Relaxed point defects in PAc (R-3m)

Each is one defect in a periodic cell, named by the atoms that it adds and removes. Nearby atoms may have rearranged, and its site needn't be the most stable one. Unless it was free, the lattice is the bulk crystal's, which may come from another functional.

One P vacancy (Ac36P35, charge +3), relaxed in r2SCAN:
71
Lattice="-8.8849 0 0 -4.4425 -7.6946 0 -4.4425 -2.5649 33.2697" pbc="T T T"
Ac -11.076 -6.393 1.905
Ac -6.658 -6.392 1.904
Ac -8.866 -2.563 1.903
Ac -4.431 -2.556 1.881
P -8.885 -5.133 3.643
P -4.438 -5.137 3.629
P -6.663 -1.283 3.632
P -2.223 -1.287 3.63
Ac -13.309 -7.68 5.52
Ac -8.86 -7.684 5.525
Ac -11.089 -3.824 5.527
Ac -6.638 -3.828 5.526
P -11.111 -6.419 7.387
P -6.671 -6.417 7.39
P -8.89 -2.576 7.39
P -4.451 -2.574 7.392
Ac -13.322 -7.689 9.304
Ac -8.879 -7.692 9.307
Ac -11.103 -3.842 9.306
Ac -6.657 -3.843 9.309
P -8.887 -5.132 11.146
P -6.665 -1.285 11.147
P -2.221 -1.286 11.148
P -4.442 -5.133 11.15
Ac -11.093 -6.405 12.93
Ac -6.659 -6.402 12.932
Ac -8.874 -2.56 12.936
Ac -4.436 -2.556 12.942
P -13.329 -7.695 14.814
P -8.886 -7.699 14.825
P -11.109 -3.854 14.818
P -6.67 -3.856 14.818
Ac -15.524 -8.963 16.547
Ac -11.099 -8.964 16.553
Ac -13.313 -5.121 16.557
Ac -8.874 -5.117 16.577
P -11.119 -6.426 18.491
P -6.669 -6.419 18.502
P -8.887 -2.579 18.511
P -4.442 -2.565 18.481
Ac -8.872 -7.703 20.172
Ac -11.116 -3.828 20.173
Ac -6.617 -3.822 20.176
Ac -13.313 -7.683 20.254
P -8.876 -5.122 22.107
P -15.558 -8.989 22.193
P -11.143 -8.978 22.218
P -13.341 -5.184 22.23
Ac -6.782 -6.357 23.825
Ac -10.962 -6.335 23.808
Ac -8.89 -2.683 23.826
Ac -4.448 -2.575 23.943
P -8.901 -7.695 25.868
P -11.098 -3.875 25.869
P -6.754 -3.903 25.867
Ac -4.455 -2.58 27.789
Ac -6.781 -6.361 27.905
Ac -10.972 -6.342 27.918
Ac -8.893 -2.685 27.904
P -15.562 -8.992 29.542
P -11.147 -8.978 29.518
P -13.341 -5.186 29.508
P -8.882 -5.128 29.625
Ac -13.318 -7.689 31.48
Ac -8.873 -7.708 31.562
Ac -11.117 -3.827 31.56
Ac -6.62 -3.823 31.552
P -11.122 -6.427 33.237
P -6.672 -6.417 33.228
P -8.887 -2.584 33.222
P -4.447 -2.571 33.255

One P vacancy (Ac36P35, charge +1, atomic moments summing to 0.5 μB), relaxed in r2SCAN:
71
Lattice="-8.8849 0 0 -4.4425 -7.6946 0 -4.4425 -2.5649 33.2697" pbc="T T T"
Ac -4.433 -2.562 1.848
Ac -11.091 -6.404 1.856
Ac -6.656 -6.405 1.852
Ac -8.873 -2.564 1.852
P -8.88 -5.128 3.643
P -4.438 -5.131 3.641
P -6.661 -1.279 3.641
P -2.217 -1.28 3.648
Ac -13.313 -7.684 5.506
Ac -8.87 -7.684 5.508
Ac -11.091 -3.836 5.508
Ac -6.649 -3.836 5.51
P -11.11 -6.415 7.391
P -6.667 -6.415 7.391
P -8.889 -2.568 7.39
P -4.447 -2.568 7.389
Ac -13.324 -7.694 9.309
Ac -8.882 -7.694 9.307
Ac -11.103 -3.847 9.308
Ac -6.66 -3.847 9.308
P -8.881 -5.127 11.138
P -4.438 -5.126 11.14
P -6.659 -1.279 11.141
P -2.218 -1.279 11.136
Ac -11.101 -6.413 12.963
Ac -6.658 -6.413 12.964
Ac -8.88 -2.566 12.963
Ac -4.438 -2.566 12.966
P -13.328 -7.694 14.808
P -8.883 -7.696 14.814
P -11.107 -3.844 14.814
P -6.664 -3.846 14.805
Ac -11.102 -8.974 16.612
Ac -13.319 -5.134 16.611
Ac -8.879 -5.131 16.614
Ac -11.095 -1.28 16.608
P -11.108 -6.414 18.482
P -6.671 -6.408 18.492
P -8.885 -2.576 18.492
P -4.446 -2.568 18.482
Ac -8.874 -7.71 20.246
Ac -11.113 -3.831 20.247
Ac -6.638 -3.834 20.243
Ac -13.324 -7.694 20.277
P -8.889 -5.134 22.149
P -15.551 -8.984 22.168
P -11.134 -8.975 22.181
P -13.337 -5.165 22.182
Ac -11.007 -6.354 23.858
Ac -6.738 -6.367 23.877
Ac -8.886 -2.64 23.88
Ac -4.442 -2.565 23.944
P -8.9 -7.71 25.869
P -11.107 -3.865 25.871
P -6.728 -3.892 25.868
Ac -6.74 -6.374 27.846
Ac -8.888 -2.647 27.841
Ac -4.444 -2.571 27.782
Ac -11.011 -6.36 27.868
P -15.549 -8.984 29.565
P -11.135 -8.979 29.555
P -13.338 -5.169 29.55
P -8.891 -5.138 29.58
Ac -13.323 -7.697 31.452
Ac -8.874 -7.711 31.483
Ac -11.113 -3.832 31.483
Ac -6.638 -3.834 31.486
P -11.107 -6.414 33.247
P -6.671 -6.411 33.24
P -8.886 -2.579 33.239
P -4.445 -2.569 33.244

One P vacancy (Ac36P35, charge -1), loosely relaxed in r2SCAN:
71
Lattice="-8.8849 0 0 -4.4425 -7.6946 0 -4.4425 -2.5649 33.2697" pbc="T T T"
Ac -11.101 -6.415 1.822
Ac -6.658 -6.415 1.816
Ac -8.879 -2.571 1.816
Ac -4.436 -2.57 1.811
P -4.434 -5.122 3.65
P -6.654 -1.278 3.648
P -8.877 -5.125 3.656
P -2.21 -1.275 3.651
Ac -13.319 -7.693 5.491
Ac -8.875 -7.696 5.486
Ac -11.1 -3.841 5.486
Ac -6.652 -3.842 5.49
P -11.098 -6.405 7.391
P -6.662 -6.406 7.392
P -8.881 -2.564 7.394
P -4.438 -2.559 7.396
Ac -13.321 -7.694 9.317
Ac -8.881 -7.696 9.323
Ac -11.103 -3.849 9.323
Ac -6.655 -3.848 9.325
P -8.875 -5.116 11.133
P -4.432 -5.12 11.142
P -6.654 -1.271 11.141
P -2.208 -1.269 11.135
Ac -11.098 -6.416 12.993
Ac -6.664 -6.418 12.995
Ac -8.883 -2.573 12.995
Ac -4.436 -2.568 12.997
P -13.325 -7.687 14.799
P -8.881 -7.684 14.814
P -11.098 -3.843 14.815
P -6.661 -3.842 14.802
Ac -13.327 -5.136 16.644
Ac -11.103 -1.288 16.636
Ac -6.661 -1.289 16.643
Ac -8.879 -5.133 16.652
P -11.114 -6.418 18.467
P -6.657 -6.416 18.487
P -8.886 -2.557 18.484
P -4.446 -2.566 18.472
Ac -13.327 -7.695 20.298
Ac -8.886 -7.698 20.269
Ac -11.105 -3.845 20.268
Ac -6.659 -3.844 20.263
P -15.568 -9 22.143
P -8.896 -5.144 22.148
P -11.113 -8.989 22.161
P -13.334 -5.135 22.164
Ac -11.054 -6.37 23.874
Ac -6.707 -6.381 23.881
Ac -8.896 -2.601 23.9
Ac -4.448 -2.551 23.956
P -8.879 -7.691 25.869
P -11.09 -3.863 25.87
P -6.734 -3.903 25.864
Ac -11.056 -6.378 27.834
Ac -6.704 -6.394 27.825
Ac -8.895 -2.608 27.807
Ac -4.454 -2.561 27.759
P -15.563 -8.999 29.581
P -11.113 -8.992 29.577
P -13.332 -5.135 29.572
P -8.892 -5.148 29.578
Ac -13.329 -7.703 31.419
Ac -8.883 -7.703 31.447
Ac -11.104 -3.849 31.449
Ac -6.659 -3.846 31.452
P -15.542 -6.418 33.25
P -13.327 -10.255 33.252
P -11.108 -6.416 33.255
P -13.327 -2.57 33.253

One P vacancy (Ac36P35, charge +2, atomic moments summing to 0.2 μB), relaxed in r2SCAN:
71
Lattice="-8.8849 0 0 -4.4425 -7.6946 0 -4.4425 -2.5649 33.2697" pbc="T T T"
Ac -11.087 -6.398 1.875
Ac -6.652 -6.399 1.873
Ac -8.87 -2.557 1.873
Ac -4.429 -2.556 1.865
P -8.882 -5.131 3.64
P -4.438 -5.134 3.64
P -6.661 -1.282 3.642
P -2.219 -1.284 3.645
Ac -13.307 -7.679 5.513
Ac -8.865 -7.678 5.518
Ac -11.085 -3.832 5.518
Ac -6.643 -3.831 5.519
P -11.112 -6.419 7.393
P -6.667 -6.418 7.392
P -8.889 -2.57 7.392
P -4.447 -2.571 7.391
Ac -13.319 -7.689 9.306
Ac -8.878 -7.689 9.303
Ac -11.098 -3.843 9.303
Ac -6.657 -3.843 9.303
P -8.882 -5.131 11.145
P -4.439 -5.13 11.144
P -6.66 -1.284 11.143
P -2.22 -1.284 11.141
Ac -11.097 -6.406 12.945
Ac -6.654 -6.407 12.946
Ac -8.876 -2.557 12.946
Ac -4.433 -2.559 12.95
P -13.328 -7.699 14.816
P -8.885 -7.701 14.815
P -11.108 -3.851 14.813
P -6.666 -3.852 14.811
Ac -15.534 -8.966 16.581
Ac -11.098 -8.967 16.585
Ac -13.317 -5.124 16.585
Ac -8.875 -5.123 16.593
P -11.112 -6.42 18.487
P -6.674 -6.416 18.491
P -8.889 -2.584 18.495
P -4.446 -2.573 18.484
Ac -8.872 -7.706 20.221
Ac -11.112 -3.827 20.222
Ac -6.633 -3.827 20.219
Ac -13.321 -7.691 20.261
P -8.889 -5.137 22.143
P -15.556 -8.987 22.173
P -11.142 -8.984 22.181
P -13.344 -5.172 22.187
Ac -11.008 -6.356 23.848
Ac -6.738 -6.367 23.873
Ac -8.881 -2.645 23.879
Ac -4.443 -2.569 23.942
P -8.909 -7.715 25.868
P -11.122 -3.874 25.869
P -6.734 -3.892 25.869
Ac -4.445 -2.57 27.791
Ac -11.011 -6.359 27.882
Ac -6.739 -6.369 27.859
Ac -8.883 -2.646 27.853
P -13.344 -5.175 29.547
P -15.555 -8.987 29.562
P -11.142 -8.983 29.553
P -8.891 -5.138 29.591
Ac -13.32 -7.691 31.47
Ac -8.872 -7.706 31.508
Ac -11.113 -3.827 31.508
Ac -6.632 -3.827 31.51
P -11.111 -6.419 33.243
P -6.674 -6.415 33.238
P -8.889 -2.583 33.235
P -4.447 -2.572 33.245

One Ac vacancy (Ac35P36, charge -3), relaxed in r2SCAN:
71
Lattice="-8.8849 0 0 -4.4425 -7.6946 0 -4.4425 -2.5649 33.2697" pbc="T T T"
Ac -4.417 -2.547 1.847
Ac -11.108 -6.406 1.954
Ac -6.594 -6.412 1.971
Ac -8.857 -2.494 1.978
P -4.434 -5.021 3.574
P -6.564 -1.331 3.573
P -2.295 -1.326 3.566
P -8.873 -5.124 3.681
Ac -8.857 -7.695 5.515
Ac -11.101 -3.818 5.507
Ac -6.598 -3.806 5.489
P -4.436 -2.561 7.418
P -10.964 -6.328 7.499
P -6.808 -6.319 7.519
P -8.878 -2.746 7.523
Ac -13.3 -7.677 8.786
Ac -8.865 -7.656 9.292
Ac -11.071 -3.839 9.292
Ac -6.651 -3.835 9.285
P -4.443 -5.159 11.176
P -8.885 -5.133 11.236
P -6.679 -1.276 11.179
P -2.226 -1.285 11.189
Ac -11.116 -6.411 12.895
Ac -6.631 -6.404 12.892
Ac -4.43 -2.557 12.889
Ac -8.868 -2.536 12.886
P -13.34 -7.709 14.843
P -8.895 -7.713 14.839
P -11.12 -3.854 14.841
P -6.672 -3.854 14.845
Ac -11.103 -8.972 16.588
Ac -8.885 -5.132 16.57
Ac -4.44 -5.128 16.583
Ac -2.224 -1.28 16.59
P -11.122 -6.425 18.486
P -6.68 -6.425 18.485
P -8.901 -2.585 18.481
P -4.46 -2.584 18.487
Ac -13.338 -7.708 20.268
Ac -8.896 -7.702 20.27
Ac -11.112 -3.855 20.274
Ac -6.679 -3.855 20.275
P -15.572 -8.995 22.127
P -11.126 -8.995 22.128
P -13.35 -5.151 22.122
P -8.907 -5.152 22.129
Ac -11.13 -6.431 23.963
Ac -6.684 -6.432 23.966
Ac -8.908 -2.587 23.963
Ac -4.465 -2.59 23.964
P -13.338 -7.706 25.848
P -8.9 -7.702 25.844
P -11.115 -3.862 25.843
P -6.681 -3.86 25.843
Ac -11.1 -6.407 27.817
Ac -6.65 -6.412 27.816
Ac -8.879 -2.553 27.821
Ac -4.432 -2.561 27.816
P -15.566 -8.991 29.566
P -11.108 -8.996 29.567
P -13.341 -5.131 29.573
P -8.891 -5.139 29.581
Ac -13.309 -7.684 31.519
Ac -8.872 -7.677 31.514
Ac -11.087 -3.837 31.511
Ac -6.644 -3.829 31.51
P -13.336 -10.234 33.207
P -15.528 -6.438 33.203
P -11.125 -6.428 33.201
P -13.325 -2.567 33.261

One Ac vacancy (Ac35P36, charge -2, atomic moments summing to 0.5 μB), loosely relaxed in r2SCAN:
71
Lattice="-8.8849 0 0 -4.4425 -7.6946 0 -4.4425 -2.5649 33.2697" pbc="T T T"
P -13.32 -7.69 0.002
Ac -4.411 -2.535 1.842
Ac -11.113 -6.397 1.929
Ac -6.585 -6.401 1.948
Ac -8.85 -2.493 1.944
P -4.436 -5.004 3.6
P -6.57 -1.326 3.593
P -2.266 -1.311 3.556
P -8.872 -5.121 3.678
Ac -8.825 -7.721 5.444
Ac -11.091 -3.774 5.454
Ac -6.618 -3.799 5.46
P -4.448 -2.573 7.416
P -6.847 -6.361 7.506
P -10.914 -6.328 7.455
P -8.911 -2.734 7.535
Ac -13.313 -7.701 8.879
Ac -11.086 -3.817 9.324
Ac -6.687 -3.848 9.293
Ac -8.858 -7.717 9.35
P -4.451 -5.167 11.153
P -8.897 -5.149 11.231
P -6.698 -1.28 11.151
P -2.2 -1.277 11.167
Ac -11.13 -6.42 12.926
Ac -6.638 -6.409 12.927
Ac -8.873 -2.551 12.934
Ac -4.434 -2.563 12.925
P -13.338 -7.71 14.84
P -8.896 -7.716 14.826
P -11.124 -3.854 14.823
P -6.668 -3.853 14.823
Ac -8.886 -5.133 16.596
Ac -4.446 -5.13 16.611
Ac -6.664 -1.286 16.61
Ac -2.226 -1.285 16.61
P -11.119 -6.425 18.469
P -6.68 -6.426 18.47
P -8.9 -2.582 18.473
P -4.456 -2.58 18.476
Ac -13.34 -7.706 20.282
Ac -8.897 -7.706 20.283
Ac -11.119 -3.859 20.282
Ac -6.677 -3.86 20.281
P -15.569 -8.996 22.12
P -11.127 -8.997 22.118
P -13.348 -5.147 22.121
P -8.907 -5.15 22.12
Ac -11.13 -6.436 23.967
Ac -6.687 -6.434 23.966
Ac -8.907 -2.589 23.967
Ac -4.467 -2.587 23.968
P -8.895 -7.699 25.846
P -11.114 -3.858 25.844
P -6.676 -3.858 25.842
P -13.339 -7.704 25.854
Ac -11.091 -6.403 27.805
Ac -6.652 -6.403 27.81
Ac -8.872 -2.557 27.81
Ac -4.432 -2.556 27.803
P -15.56 -8.988 29.569
P -11.104 -8.988 29.575
P -13.333 -5.126 29.575
P -8.89 -5.134 29.597
Ac -13.31 -7.677 31.498
Ac -8.864 -7.678 31.498
Ac -11.088 -3.829 31.497
Ac -6.635 -3.825 31.489
P -13.329 -10.221 33.22
P -15.521 -6.427 33.218
P -11.117 -6.425 33.217

One interstitial P atom (Ac36P37, charge +1), loosely relaxed in r2SCAN:
73
Lattice="-8.8849 0 0 -4.4425 -7.6946 0 -4.4425 -2.5649 33.2697" pbc="T T T"
Ac -11.098 -6.429 1.748
Ac -6.697 -6.415 1.736
Ac -8.886 -2.564 1.764
Ac -4.457 -2.576 1.754
P -4.436 -5.194 3.594
P -8.895 -5.093 3.569
P -2.229 -1.229 3.643
P -6.622 -1.272 3.674
Ac -13.329 -7.702 5.35
Ac -8.872 -7.655 5.424
Ac -6.638 -3.931 5.407
Ac -11.196 -3.83 5.357
P -6.248 -6.311 7.411
P -11.274 -6.159 7.413
P -9.083 -5.283 7.412
P -8.924 -3.025 7.406
P -4.463 -2.413 7.412
Ac -8.86 -7.647 9.406
Ac -6.619 -3.917 9.409
Ac -13.312 -7.683 9.48
Ac -11.176 -3.821 9.472
P -4.421 -5.178 11.23
P -6.609 -1.265 11.154
P -2.211 -1.217 11.181
P -8.878 -5.082 11.258
Ac -11.082 -6.416 13.078
Ac -6.676 -6.403 13.094
Ac -8.871 -2.552 13.065
Ac -4.434 -2.565 13.072
P -11.089 -3.827 14.842
P -6.646 -3.816 14.842
P -13.315 -7.68 14.854
P -8.871 -7.701 14.86
Ac -15.54 -8.975 16.7
Ac -11.109 -8.973 16.708
Ac -13.322 -5.131 16.699
Ac -8.881 -5.128 16.704
P -11.097 -6.4 18.493
P -6.657 -6.403 18.494
P -8.878 -2.563 18.5
P -4.435 -2.559 18.492
Ac -13.328 -7.697 20.335
Ac -8.884 -7.701 20.332
Ac -11.111 -3.846 20.335
Ac -6.661 -3.848 20.333
P -15.549 -8.975 22.145
P -11.108 -8.975 22.144
P -13.328 -5.133 22.147
P -8.888 -5.131 22.142
Ac -11.11 -6.42 23.977
Ac -6.669 -6.417 23.972
Ac -8.888 -2.572 23.973
Ac -4.447 -2.571 23.971
P -13.329 -7.693 25.88
P -8.878 -7.695 25.877
P -11.104 -3.84 25.879
P -6.66 -3.842 25.877
Ac -11.12 -6.426 27.759
Ac -6.685 -6.42 27.765
Ac -8.898 -2.584 27.764
Ac -4.464 -2.578 27.763
P -15.557 -8.976 29.608
P -11.119 -8.975 29.613
P -13.332 -5.14 29.603
P -8.9 -5.136 29.611
Ac -13.347 -7.703 31.399
Ac -8.894 -7.707 31.401
Ac -11.127 -3.852 31.397
Ac -6.672 -3.86 31.396
P -8.894 -10.256 33.247
P -8.885 -2.586 33.237
P -11.108 -6.396 33.257
P -6.667 -6.402 33.262

One interstitial P atom (Ac36P37, charge +3), relaxed in r2SCAN:
73
Lattice="-8.8849 0 0 -4.4425 -7.6946 0 -4.4425 -2.5649 33.2697" pbc="T T T"
Ac -11.118 -6.432 1.687
Ac -6.694 -6.43 1.688
Ac -8.904 -2.605 1.69
Ac -4.468 -2.598 1.668
P -4.426 -5.193 3.637
P -8.879 -5.131 3.647
P -6.693 -1.246 3.643
P -2.196 -1.266 3.654
Ac -13.347 -7.724 5.219
Ac -8.897 -7.763 5.339
Ac -11.164 -3.841 5.331
Ac -6.627 -3.839 5.312
P -6.937 -6.214 7.333
P -8.855 -2.903 7.313
P -10.794 -6.224 7.374
P -4.441 -2.57 7.437
P -8.864 -5.116 7.63
Ac -13.309 -7.665 9.537
Ac -8.866 -7.698 9.522
Ac -11.108 -3.81 9.516
Ac -6.641 -3.821 9.515
P -4.405 -5.157 11.142
P -6.686 -1.211 11.143
P -2.137 -1.218 11.142
P -8.863 -5.104 11.313
Ac -11.098 -6.402 13.145
Ac -6.667 -6.396 13.146
Ac -8.878 -2.567 13.148
Ac -4.444 -2.559 13.157
P -8.859 -7.69 14.833
P -11.103 -3.808 14.83
P -6.625 -3.813 14.828
P -13.312 -7.674 14.861
Ac -15.554 -8.978 16.756
Ac -11.108 -8.976 16.755
Ac -13.328 -5.129 16.757
Ac -8.891 -5.129 16.76
P -11.092 -6.396 18.482
P -6.658 -6.393 18.487
P -8.873 -2.557 18.489
P -4.435 -2.553 18.501
Ac -13.334 -7.698 20.362
Ac -8.891 -7.697 20.362
Ac -11.112 -3.851 20.361
Ac -6.67 -3.85 20.361
P -15.547 -8.971 22.137
P -11.107 -8.971 22.141
P -13.326 -5.128 22.141
P -8.884 -5.126 22.143
Ac -11.114 -6.416 23.974
Ac -6.671 -6.416 23.976
Ac -8.893 -2.571 23.974
Ac -4.45 -2.571 23.973
P -13.325 -7.695 25.876
P -8.882 -7.697 25.876
P -11.105 -3.844 25.876
P -6.661 -3.844 25.877
Ac -11.133 -6.439 27.728
Ac -6.692 -6.439 27.728
Ac -8.913 -2.595 27.73
Ac -4.469 -2.595 27.729
P -15.557 -8.985 29.612
P -11.114 -8.982 29.609
P -13.334 -5.145 29.611
P -8.894 -5.142 29.61
Ac -13.352 -7.727 31.338
Ac -8.907 -7.727 31.347
Ac -11.132 -3.869 31.345
Ac -6.686 -3.87 31.345
P -11.108 -6.415 33.266
P -6.67 -6.408 33.264
P -8.883 -2.586 33.264
P -4.447 -2.574 33.263

One interstitial P atom (Ac36P37, charge -1), loosely relaxed in r2SCAN:
73
Lattice="-8.8849 0 0 -4.4425 -7.6946 0 -4.4425 -2.5649 33.2697" pbc="T T T"
P -13.312 -7.681 0.044
P -8.854 -7.681 0.041
P -11.08 -3.837 0.039
P -6.641 -3.838 0.049
Ac -11.09 -6.409 1.824
Ac -6.645 -6.41 1.83
Ac -8.87 -2.555 1.823
Ac -4.421 -2.558 1.82
P -8.857 -5.112 3.677
P -4.414 -5.111 3.677
P -6.633 -1.271 3.679
P -2.194 -1.268 3.685
Ac -13.301 -7.679 5.48
Ac -8.863 -7.68 5.484
Ac -11.083 -3.839 5.484
Ac -6.64 -3.838 5.487
P -11.077 -6.395 7.413
P -6.632 -6.397 7.412
P -8.857 -2.545 7.406
P -4.412 -2.547 7.41
Ac -13.287 -7.67 9.309
Ac -8.847 -7.667 9.307
Ac -11.064 -3.818 9.307
Ac -6.628 -3.817 9.303
P -8.846 -5.105 11.141
P -4.404 -5.103 11.136
P -6.623 -1.258 11.141
P -2.184 -1.257 11.14
Ac -11.075 -6.392 12.976
Ac -6.628 -6.391 12.975
Ac -8.852 -2.542 12.972
Ac -4.408 -2.545 12.977
P -13.294 -7.673 14.783
P -8.846 -7.67 14.782
P -11.066 -3.822 14.781
P -6.629 -3.823 14.779
Ac -15.525 -8.966 16.646
Ac -11.081 -8.963 16.636
Ac -13.302 -5.116 16.635
Ac -8.86 -5.117 16.64
P -11.08 -6.394 18.417
P -6.633 -6.392 18.423
P -8.849 -2.551 18.422
P -4.426 -2.553 18.416
Ac -13.31 -7.694 20.291
Ac -8.871 -7.694 20.287
Ac -11.091 -3.832 20.282
Ac -6.641 -3.838 20.304
P -15.528 -8.959 22.005
P -11.087 -8.989 22.085
P -13.298 -5.118 22.075
P -8.865 -5.11 22.052
Ac -11.025 -6.374 23.891
Ac -6.634 -6.363 23.916
Ac -8.895 -2.539 23.96
Ac -4.385 -2.546 23.957
P -15.112 -8.554 25.868
P -9.074 -7.78 25.866
P -13.08 -7.651 25.863
P -11.216 -4.042 25.871
P -6.696 -3.869 25.869
Ac -11.033 -6.382 27.848
Ac -6.642 -6.376 27.82
Ac -4.401 -2.552 27.782
Ac -8.907 -2.538 27.775
P -15.537 -8.969 29.73
P -11.096 -8.999 29.652
P -13.307 -5.121 29.657
P -8.871 -5.111 29.678
Ac -13.315 -7.696 31.445
Ac -8.879 -7.695 31.448
Ac -6.646 -3.846 31.441
Ac -11.096 -3.842 31.461

One interstitial P atom (Ac36P37, charge +2, atomic moments summing to 0.5 μB), loosely relaxed in r2SCAN:
73
Lattice="-8.8849 0 0 -4.4425 -7.6946 0 -4.4425 -2.5649 33.2697" pbc="T T T"
P -6.659 -3.829 -0.001
P -2.218 -3.835 0.004
Ac -11.096 -6.428 1.74
Ac -6.699 -6.408 1.722
Ac -4.46 -2.572 1.728
Ac -8.884 -2.569 1.753
P -4.431 -5.193 3.611
P -8.893 -5.088 3.623
P -6.622 -1.27 3.689
P -2.215 -1.221 3.652
Ac -13.338 -7.69 5.344
Ac -11.221 -3.804 5.336
Ac -8.867 -7.688 5.418
Ac -6.611 -3.915 5.404
P -6.258 -6.31 7.409
P -11.267 -6.136 7.411
P -9.116 -5.303 7.418
P -8.939 -3.085 7.408
P -4.465 -2.414 7.413
Ac -8.863 -7.683 9.413
Ac -6.604 -3.908 9.417
Ac -13.327 -7.68 9.482
Ac -11.211 -3.799 9.494
P -6.614 -1.266 11.137
P -4.426 -5.184 11.211
P -8.882 -5.08 11.204
P -2.204 -1.214 11.169
Ac -11.085 -6.417 13.083
Ac -6.687 -6.404 13.107
Ac -8.876 -2.559 13.074
Ac -4.443 -2.563 13.101
P -13.313 -7.676 14.84
P -8.871 -7.698 14.845
P -11.087 -3.83 14.828
P -6.646 -3.821 14.823
Ac -15.544 -8.981 16.71
Ac -11.112 -8.981 16.722
Ac -13.327 -5.129 16.716
Ac -8.884 -5.126 16.721
P -11.094 -6.403 18.481
P -6.655 -6.406 18.485
P -8.875 -2.56 18.493
P -4.43 -2.554 18.493
Ac -13.328 -7.693 20.344
Ac -8.885 -7.694 20.342
Ac -11.108 -3.853 20.342
Ac -6.661 -3.855 20.334
P -15.544 -8.976 22.138
P -11.103 -8.978 22.138
P -13.323 -5.128 22.145
P -8.879 -5.124 22.144
Ac -11.105 -6.42 23.967
Ac -6.665 -6.42 23.969
Ac -8.888 -2.567 23.972
Ac -4.444 -2.568 23.971
P -13.32 -7.687 25.883
P -8.876 -7.692 25.88
P -11.101 -3.843 25.881
P -6.657 -3.842 25.879
Ac -11.12 -6.428 27.761
Ac -6.685 -6.424 27.758
Ac -8.902 -2.583 27.757
Ac -4.466 -2.58 27.756
P -15.55 -8.975 29.619
P -11.113 -8.974 29.622
P -13.327 -5.138 29.614
P -8.891 -5.131 29.618
Ac -13.348 -7.702 31.385
Ac -8.894 -7.708 31.389
Ac -11.128 -3.853 31.384
Ac -6.671 -3.861 31.388
P -8.887 -10.251 33.262
P -8.878 -2.58 33.254

One interstitial Ac atom (Ac37P36, charge +3), loosely relaxed in r2SCAN:
73
Lattice="-8.8849 0 0 -4.4425 -7.6946 0 -4.4425 -2.5649 33.2697" pbc="T T T"
P -13.32 -7.681 0.031
Ac -11.107 -6.415 1.708
Ac -6.687 -6.416 1.719
Ac -8.897 -2.585 1.72
Ac -4.452 -2.572 1.652
P -4.409 -5.108 3.589
P -6.627 -1.252 3.599
P -2.23 -1.275 3.618
P -8.846 -5.09 3.841
Ac -8.907 -7.812 5.312
Ac -13.344 -7.707 5.323
Ac -11.23 -3.801 5.312
Ac -6.515 -3.763 5.31
P -11.248 -6.467 7.359
P -6.407 -6.338 7.37
P -4.346 -2.484 7.429
P -8.735 -2.393 7.368
Ac -8.876 -5.136 7.829
Ac -13.344 -7.716 9.403
Ac -11.347 -3.75 9.546
Ac -6.42 -3.717 9.483
Ac -8.914 -7.954 9.567
P -8.853 -5.102 10.915
P -4.434 -5.12 11.247
P -6.653 -1.279 11.241
P -2.21 -1.275 11.219
Ac -11.124 -6.428 13.134
Ac -6.688 -6.424 13.118
Ac -8.902 -2.598 13.113
Ac -4.466 -2.59 13.229
P -13.325 -7.693 14.783
P -8.881 -7.675 14.825
P -11.083 -3.852 14.83
P -6.688 -3.858 14.831
Ac -13.35 -5.158 16.752
Ac -8.905 -5.156 16.757
Ac -11.12 -1.294 16.758
Ac -6.689 -1.298 16.754
P -11.115 -6.414 18.48
P -6.661 -6.413 18.483
P -8.888 -2.565 18.476
P -4.443 -2.567 18.467
Ac -13.344 -7.716 20.368
Ac -8.905 -7.71 20.366
Ac -11.121 -3.866 20.371
Ac -6.683 -3.862 20.371
P -15.557 -8.98 22.135
P -11.11 -8.981 22.137
P -13.334 -5.134 22.134
P -8.888 -5.134 22.136
Ac -11.122 -6.427 23.983
Ac -6.678 -6.429 23.986
Ac -8.902 -2.578 23.982
Ac -4.458 -2.581 23.981
P -13.321 -7.69 25.881
P -8.882 -7.69 25.878
P -11.102 -3.845 25.878
P -6.661 -3.843 25.877
Ac -11.126 -6.429 27.75
Ac -6.687 -6.429 27.748
Ac -8.908 -2.583 27.749
Ac -4.465 -2.582 27.749
P -15.556 -8.978 29.616
P -11.107 -8.977 29.616
P -13.33 -5.127 29.614
P -8.888 -5.126 29.629
Ac -13.345 -7.706 31.358
Ac -8.902 -7.712 31.363
Ac -11.13 -3.859 31.364
Ac -6.673 -3.858 31.36
P -13.317 -10.237 33.257
P -15.527 -6.406 33.263
P -11.117 -6.412 33.266
